Relaxed structures from a DFT study of Al on W's site at the 1/2⟨111⟩ edge dislocation in W (Im-3m)

They can include metastable forms and reference structures, such as a clean host or a free molecule. Learned potentials proposed many of the starting structures, and made any amorphous part.

The defect in the dipole's cell (AlW608), relaxed in PBEsol with the first 428 atoms held:
609
Lattice="39.8148 0 0 0.4843 31.2347 -2.5757 0 0 7.7272" pbc="T T T"
W 19.298 15.622 -1.289
W 0.711 15.689 -1.291
W 3.355 15.82 -1.294
W 16.659 15.759 -1.286
W 6.01 15.929 -1.294
W 14.012 15.882 -1.284
W 8.679 15.984 -1.291
W 11.351 15.967 -1.287
W 0.592 20.234 -1.29
W 3.272 20.339 -1.292
W 16.762 20.297 -1.286
W 5.967 20.417 -1.292
W 11.377 20.444 -1.288
W 14.076 20.389 -1.286
W 8.672 20.455 -1.29
W 0.388 24.712 -1.285
W 3.152 24.807 -1.289
W 16.925 24.777 -1.291
W 5.909 24.88 -1.291
W 8.663 24.918 -1.29
W 11.415 24.911 -1.289
W 14.168 24.861 -1.289
W 19.92 29.047 -1.291
W 40.011 29.091 -1.287
W 3.028 29.21 -1.289
W 17.08 29.177 -1.29
W 5.849 29.31 -1.29
W 14.257 29.289 -1.29
W 8.653 29.368 -1.291
W 11.45 29.361 -1.29
W 5.374 9.097 -0.057
W 7.901 9.272 -0.063
W 0.574 0.068 -0.001
W 17.627 0.074 -0.002
W 3.426 0.197 -0.001
W 14.772 0.211 -0.003
W 6.273 0.311 -0.003
W 11.928 0.324 0
W 9.102 0.365 -0.002
W 26.237 4.12 -0.001
W 29.012 4.095 0
W 31.789 4.123 0.001
W 23.455 4.192 0
W 34.573 4.195 0
W 20.657 4.295 0.002
W 37.372 4.295 -0.003
W 0.37 4.408 -0.006
W 17.84 4.415 0.005
W 3.21 4.536 -0.01
W 14.991 4.553 0.006
W 6.105 4.687 -0.01
W 12.079 4.715 -0.001
W 9.093 4.819 0
W 23.569 8.638 -0.002
W 26.292 8.576 -0.002
W 29.019 8.553 -0.001
W 31.748 8.574 0.001
W 34.474 8.634 0.002
W 20.855 8.729 0.001
W 37.193 8.722 -0.002
W 18.154 8.838 0.008
W 39.901 8.827 -0.008
W 2.76 8.949 -0.023
W 15.489 8.968 0.026
W 10.375 9.293 0.041
W 37.052 13.234 0.002
W 21.007 13.252 -0.003
W 18.364 13.384 -0.001
W 39.701 13.363 0
W 2.523 13.502 -0.004
W 15.731 13.528 0.002
W 5.157 13.643 -0.005
W 7.801 13.742 -0.004
W 13.098 13.666 0.002
W 10.452 13.753 0
W 18.472 17.949 0.001
W 39.592 17.923 -0.003
W 2.43 18.047 -0.005
W 5.097 18.148 -0.005
W 15.82 18.071 0.002
W 7.779 18.21 -0.003
W 10.468 18.217 0
W 13.151 18.166 0.002
W 2.308 22.552 -0.002
W 5.031 22.632 -0.004
W 15.933 22.578 -0.001
W 7.758 22.681 -0.003
W 10.486 22.687 -0.001
W 13.212 22.651 0
W 18.875 26.91 -0.005
W 39.164 26.873 0.003
W 2.158 26.983 0
W 16.072 27.02 -0.002
W 4.952 27.076 -0.002
W 7.733 27.134 -0.003
W 10.508 27.145 -0.002
W 13.285 27.104 -0.001
W 21.919 31.124 0
W 36.119 31.087 -0.002
W 38.972 31.217 -0.001
W 12.895 9.13 0.063
W 7.845 6.914 1.249
W 25.276 1.925 1.288
W 28.078 1.872 1.288
W 30.875 1.887 1.288
W 22.458 2.027 1.288
W 33.685 1.962 1.288
W 36.509 2.071 1.286
W 19.623 2.152 1.289
W 39.346 2.193 1.285
W 2.385 2.325 1.284
W 16.77 2.29 1.288
W 13.895 2.44 1.286
W 5.261 2.468 1.286
W 8.141 2.579 1.282
W 11.014 2.568 1.288
W 28.098 6.325 1.287
W 30.85 6.332 1.288
W 22.591 6.436 1.289
W 25.346 6.362 1.287
W 33.605 6.383 1.288
W 19.829 6.534 1.292
W 36.365 6.465 1.286
W 17.058 6.646 1.3
W 39.13 6.564 1.281
W 2.091 6.674 1.271
W 4.908 6.789 1.259
W 14.248 6.765 1.31
W 11.331 6.902 1.325
W 25.418 10.831 1.284
W 28.12 10.79 1.286
W 30.826 10.796 1.288
W 33.528 10.847 1.29
W 22.728 10.913 1.284
W 36.219 10.936 1.29
W 20.054 11.022 1.287
W 38.894 11.047 1.287
W 17.401 11.149 1.293
W 1.731 11.175 1.279
W 4.355 11.326 1.27
W 14.775 11.3 1.302
W 6.958 11.479 1.267
W 9.565 11.543 1.288
W 12.173 11.461 1.306
W 38.766 15.598 1.287
W 1.592 15.734 1.284
W 17.539 15.714 1.289
W 14.896 15.844 1.292
W 4.239 15.86 1.281
W 12.24 15.945 1.29
W 6.899 15.955 1.283
W 9.57 15.986 1.287
W 1.483 20.271 1.284
W 17.653 20.261 1.288
W 4.169 20.369 1.283
W 6.868 20.435 1.285
W 12.278 20.431 1.289
W 14.973 20.361 1.29
W 9.574 20.457 1.287
W 1.309 24.746 1.289
W 17.845 24.745 1.283
W 4.072 24.835 1.286
W 15.086 24.836 1.286
W 6.828 24.898 1.285
W 9.58 24.921 1.286
W 12.332 24.899 1.287
W 38.115 29.006 1.289
W 1.141 29.131 1.288
W 18.025 29.135 1.285
W 3.97 29.246 1.286
W 6.786 29.336 1.285
W 12.383 29.343 1.285
W 15.196 29.255 1.286
W 9.586 29.374 1.285
W 3.644 8.994 2.544
W 6.228 9.16 2.504
W 8.746 9.3 2.54
W 18.579 0.028 2.575
W 1.525 0.112 2.575
W 4.377 0.238 2.574
W 15.724 0.166 2.573
W 7.218 0.338 2.571
W 12.874 0.291 2.574
W 10.042 0.362 2.574
W 27.163 4.106 2.575
W 29.937 4.099 2.576
W 32.716 4.143 2.576
W 24.384 4.164 2.575
W 35.505 4.226 2.575
W 21.591 4.258 2.577
W 38.308 4.331 2.572
W 1.313 4.449 2.568
W 18.781 4.373 2.579
W 15.946 4.505 2.583
W 4.167 4.583 2.566
W 7.089 4.737 2.574
W 13.058 4.661 2.581
W 10.076 4.81 2.566
W 24.476 8.614 2.573
W 27.2 8.563 2.574
W 29.928 8.555 2.576
W 32.656 8.59 2.577
W 21.758 8.696 2.575
W 35.381 8.661 2.577
W 19.052 8.8 2.581
W 38.098 8.755 2.572
W 0.982 8.865 2.564
W 16.375 8.921 2.593
W 13.754 9.07 2.625
W 11.222 9.255 2.642
W 21.891 13.211 2.572
W 19.244 13.339 2.574
W 37.936 13.276 2.577
W 0.766 13.408 2.574
W 16.608 13.479 2.577
W 3.401 13.55 2.571
W 13.976 13.623 2.578
W 6.037 13.683 2.571
W 11.336 13.732 2.577
W 8.685 13.758 2.573
W 0.66 17.966 2.572
W 16.705 18.033 2.577
W 3.317 18.084 2.57
W 14.043 18.138 2.578
W 5.99 18.174 2.571
W 8.675 18.219 2.573
W 11.364 18.205 2.576
W 0.498 22.487 2.577
W 16.838 22.548 2.574
W 3.215 22.581 2.572
W 14.12 22.63 2.576
W 5.939 22.653 2.572
W 8.667 22.688 2.573
W 11.395 22.68 2.575
W 40.102 26.911 2.577
W 3.09 27.016 2.574
W 17.005 26.986 2.572
W 5.88 27.1 2.573
W 8.658 27.144 2.573
W 11.433 27.137 2.574
W 14.212 27.08 2.574
W 22.871 31.078 2.576
W 37.07 31.13 2.574
W 20.015 31.216 2.575
W 3.022 6.712 3.841
W 5.87 6.835 3.829
W 5.223 11.382 3.842
W 7.826 11.514 3.846
W 26.212 1.9 3.864
W 29.01 1.869 3.864
W 31.81 1.906 3.864
W 23.399 1.989 3.863
W 34.625 1.996 3.863
W 20.57 2.109 3.864
W 37.454 2.111 3.861
W 0.48 2.236 3.86
W 17.724 2.243 3.864
W 3.342 2.372 3.86
W 14.856 2.39 3.862
W 6.223 2.512 3.862
W 11.973 2.532 3.86
W 9.099 2.584 3.859
W 26.263 6.345 3.862
W 29.015 6.322 3.863
W 31.768 6.345 3.864
W 23.51 6.408 3.863
W 34.524 6.407 3.863
W 20.75 6.499 3.866
W 37.286 6.497 3.86
W 0.238 6.599 3.854
W 17.984 6.607 3.872
W 15.193 6.724 3.884
W 8.96 6.919 3.85
W 12.319 6.864 3.899
W 26.318 10.813 3.861
W 29.022 10.786 3.862
W 31.728 10.808 3.864
W 23.624 10.882 3.859
W 34.427 10.874 3.866
W 20.943 10.983 3.861
W 37.113 10.971 3.865
W 18.283 11.105 3.866
W 39.78 11.088 3.86
W 2.609 11.222 3.852
W 15.648 11.246 3.874
W 13.041 11.413 3.883
W 10.437 11.53 3.874
W 39.646 15.643 3.862
W 18.419 15.668 3.863
W 2.473 15.778 3.858
W 15.778 15.802 3.867
W 5.124 15.897 3.857
W 13.127 15.916 3.867
W 7.788 15.974 3.86
W 10.46 15.981 3.864
W 2.377 20.306 3.859
W 15.868 20.331 3.865
W 5.068 20.395 3.859
W 7.77 20.447 3.861
W 13.178 20.412 3.865
W 10.476 20.453 3.863
W 2.231 24.778 3.863
W 16.005 24.808 3.861
W 4.99 24.859 3.861
W 7.746 24.911 3.861
W 10.498 24.919 3.862
W 13.25 24.882 3.862
W 39.063 29.049 3.864
W 18.971 29.092 3.86
W 2.086 29.171 3.863
W 16.137 29.217 3.861
W 4.91 29.28 3.861
W 13.319 29.319 3.861
W 7.72 29.356 3.861
W 10.518 29.371 3.861
W 16.676 0.12 5.149
W 5.325 0.277 5.149
W 13.822 0.253 5.149
W 8.161 0.356 5.148
W 36.438 4.259 5.149
W 39.246 4.369 5.146
W 2.259 4.491 5.142
W 5.133 4.634 5.141
W 11.078 4.768 5.137
W 25.384 8.593 5.149
W 39.001 8.79 5.146
W 1.873 8.905 5.135
W 4.513 9.043 5.108
W 7.064 9.223 5.073
W 20.125 13.295 5.148
W 1.645 13.455 5.149
W 4.278 13.598 5.146
W 6.918 13.717 5.147
W 1.544 18.008 5.147
W 4.206 18.118 5.146
W 6.884 18.195 5.147
W 17.742 22.515 5.148
W 4.122 22.608 5.147
W 6.848 22.669 5.148
W 17.939 26.949 5.147
W 6.806 27.119 5.148
W 9.583 27.148 5.149
W 15.141 27.052 5.149
W 39.438 0.025 5.15
W 2.475 0.155 5.151
W 10.984 0.347 5.151
W 25.311 4.14 5.151
W 28.088 4.098 5.151
W 30.863 4.108 5.152
W 22.524 4.224 5.152
W 33.644 4.167 5.151
W 19.72 4.334 5.154
W 16.896 4.459 5.158
W 14.028 4.606 5.156
W 8.095 4.783 5.159
W 28.11 8.556 5.15
W 30.838 8.562 5.152
W 33.565 8.611 5.153
W 22.663 8.666 5.15
W 36.287 8.69 5.151
W 19.952 8.763 5.154
W 17.263 8.878 5.163
W 14.616 9.017 5.187
W 12.057 9.2 5.225
W 9.556 9.3 5.156
W 36.167 13.195 5.154
W 38.819 13.319 5.152
W 17.486 13.431 5.151
W 14.854 13.577 5.154
W 12.218 13.703 5.154
W 9.568 13.762 5.15
W 17.589 17.992 5.153
W 14.932 18.106 5.154
W 9.572 18.221 5.15
W 12.259 18.189 5.153
W 1.403 22.52 5.151
W 15.027 22.606 5.151
W 9.577 22.69 5.15
W 12.304 22.668 5.151
W 1.223 26.947 5.152
W 4.022 27.047 5.15
W 12.358 27.123 5.15
W 35.168 31.045 5.15
W 20.968 31.17 5.151
W 38.021 31.173 5.15
W 27.145 1.883 6.44
W 29.943 1.875 6.44
W 32.746 1.932 6.439
W 24.338 1.955 6.439
W 35.567 2.032 6.438
W 21.515 2.067 6.44
W 18.675 2.197 6.44
W 38.399 2.151 6.436
W 1.431 2.28 6.436
W 15.814 2.339 6.439
W 4.301 2.42 6.437
W 12.933 2.49 6.436
W 7.182 2.55 6.436
W 10.057 2.582 6.439
W 27.181 6.332 6.438
W 29.933 6.325 6.439
W 24.428 6.383 6.439
W 32.686 6.362 6.44
W 35.444 6.435 6.438
W 21.671 6.467 6.441
W 38.208 6.53 6.435
W 1.163 6.636 6.426
W 18.907 6.569 6.446
W 3.961 6.749 6.413
W 6.849 6.882 6.393
W 27.219 10.799 6.437
W 29.924 10.788 6.439
W 32.629 10.825 6.441
W 21.835 10.947 6.436
W 24.52 10.855 6.435
W 35.324 10.903 6.442
W 38.005 11.008 6.439
W 0.849 11.131 6.433
W 19.167 11.063 6.44
W 16.523 11.196 6.447
W 3.483 11.273 6.424
W 6.089 11.435 6.417
W 8.694 11.537 6.429
W 16.128 6.685 6.456
W 13.293 6.811 6.466
W 10.273 6.922 6.451
W 13.906 11.357 6.457
W 11.304 11.501 6.455
W 29.906 19.697 -1.281
W 27.31 19.761 -1.294
W 32.504 19.814 -1.264
W 24.694 19.888 -1.31
W 35.109 19.974 -1.273
W 22.078 20.052 -1.298
W 37.746 20.112 -1.283
W 19.43 20.181 -1.291
W 28.36 24.268 -1.29
W 25.313 24.435 -1.321
W 34.632 24.492 -1.261
W 22.474 24.558 -1.306
W 37.432 24.606 -1.276
W 19.69 24.675 -1.297
W 28.54 28.654 -1.291
W 31.41 28.688 -1.285
W 25.665 28.752 -1.288
W 34.292 28.822 -1.287
W 22.783 28.903 -1.289
W 37.163 28.962 -1.286
W 31.752 24.365 -1.248
W 26.548 22.062 -0.087
W 29.024 13.023 -0.001
W 31.712 13.049 0.001
W 23.665 13.139 -0.005
W 26.338 13.056 -0.003
W 34.389 13.126 0.003
W 26.378 17.539 -0.007
W 29.028 17.477 -0.001
W 31.68 17.525 0.005
W 34.315 17.649 0.005
W 23.744 17.671 -0.006
W 21.112 17.814 -0.002
W 36.95 17.789 0.001
Al 29.036 21.902 -0.012
W 23.995 22.227 -0.041
W 34.067 22.2 0.045
W 36.721 22.338 0.016
W 21.335 22.367 -0.015
W 18.648 22.48 -0.006
W 39.407 22.451 0.005
W 30.498 26.449 -0.007
W 27.522 26.465 0.006
W 24.575 26.636 -0.007
W 33.457 26.607 0.009
W 21.703 26.784 -0.008
W 36.334 26.75 0.008
W 27.612 30.894 -0.002
W 30.434 30.884 0.002
W 24.774 30.989 0
W 33.268 30.964 0
W 31.521 22.04 0.089
W 25.471 15.331 1.283
W 28.136 15.264 1.286
W 30.808 15.27 1.29
W 33.472 15.348 1.292
W 22.819 15.443 1.283
W 36.122 15.466 1.29
W 20.178 15.577 1.286
W 28.155 19.705 1.278
W 30.752 19.746 1.293
W 25.557 19.835 1.264
W 33.368 19.863 1.31
W 22.953 20.002 1.273
W 35.983 20.024 1.298
W 20.314 20.14 1.283
W 38.63 20.154 1.29
W 29.612 24.268 1.285
W 26.276 24.383 1.253
W 32.714 24.41 1.325
W 23.407 24.518 1.263
W 35.568 24.53 1.308
W 20.613 24.638 1.276
W 38.356 24.643 1.297
W 26.627 28.706 1.287
W 29.495 28.65 1.291
W 32.37 28.729 1.289
W 23.742 28.854 1.287
W 35.252 28.869 1.289
W 20.872 29 1.285
W 27.392 21.985 2.471
W 24.853 22.176 2.526
W 27.232 13.039 2.573
W 29.92 13.025 2.576
W 24.553 13.105 2.571
W 32.606 13.069 2.578
W 35.278 13.159 2.579
W 27.261 17.513 2.572
W 29.914 17.487 2.578
W 24.622 17.625 2.569
W 32.554 17.568 2.579
W 35.193 17.694 2.58
W 21.99 17.767 2.572
W 37.828 17.835 2.576
W 19.353 17.905 2.576
W 29.857 21.946 2.611
W 34.947 22.25 2.606
W 22.229 22.324 2.551
W 19.545 22.444 2.57
W 37.611 22.378 2.588
W 28.518 26.421 2.576
W 31.489 26.495 2.575
W 25.542 26.583 2.57
W 22.653 26.739 2.567
W 34.423 26.658 2.583
W 37.281 26.793 2.582
W 19.815 26.87 2.57
W 28.552 30.879 2.576
W 31.376 30.902 2.578
W 25.722 30.951 2.575
W 34.218 31.003 2.576
W 32.363 22.082 2.657
W 26.423 19.785 3.842
W 23.824 19.947 3.847
W 27.28 24.335 3.824
W 24.356 24.479 3.837
W 21.542 24.598 3.848
W 26.355 15.298 3.86
W 29.027 15.26 3.862
W 31.699 15.288 3.866
W 23.701 15.402 3.858
W 34.357 15.385 3.868
W 21.058 15.531 3.861
W 37.004 15.509 3.865
W 29.031 19.699 3.862
W 31.638 19.769 3.885
W 34.237 19.919 3.881
W 21.198 20.096 3.855
W 36.862 20.069 3.872
W 18.544 20.222 3.863
W 39.516 20.195 3.863
W 30.734 24.322 3.905
W 33.679 24.454 3.893
W 36.501 24.568 3.88
W 18.768 24.71 3.857
W 39.279 24.678 3.869
W 27.585 28.671 3.861
W 30.451 28.661 3.868
W 24.705 28.801 3.864
W 33.33 28.773 3.863
W 36.208 28.916 3.865
W 21.827 28.953 3.862
W 28.129 13.028 5.15
W 25.445 13.079 5.147
W 22.777 13.174 5.147
W 28.142 17.491 5.148
W 25.504 17.585 5.147
W 22.867 17.718 5.147
W 28.211 21.948 5.101
W 25.705 22.112 5.076
W 23.111 22.278 5.124
W 20.445 22.407 5.139
W 23.61 26.689 5.144
W 20.757 26.828 5.144
W 26.669 30.918 5.149
W 30.817 13.034 5.152
W 33.5 13.094 5.155
W 30.795 17.504 5.154
W 33.436 17.606 5.156
W 36.071 17.742 5.155
W 20.234 17.861 5.151
W 38.71 17.879 5.15
W 33.21 22.149 5.207
W 35.828 22.295 5.178
W 38.509 22.415 5.157
W 29.507 26.413 5.155
W 26.535 26.516 5.151
W 32.487 26.558 5.157
W 35.382 26.707 5.16
W 38.224 26.833 5.156
W 29.494 30.875 5.152
W 32.321 30.93 5.153
W 23.824 31.032 5.152
W 30.675 21.97 5.255
W 27.245 15.277 6.435
W 29.917 15.261 6.439
W 32.584 15.318 6.442
W 24.584 15.363 6.434
W 35.24 15.424 6.442
W 21.938 15.487 6.435
W 37.885 15.554 6.44
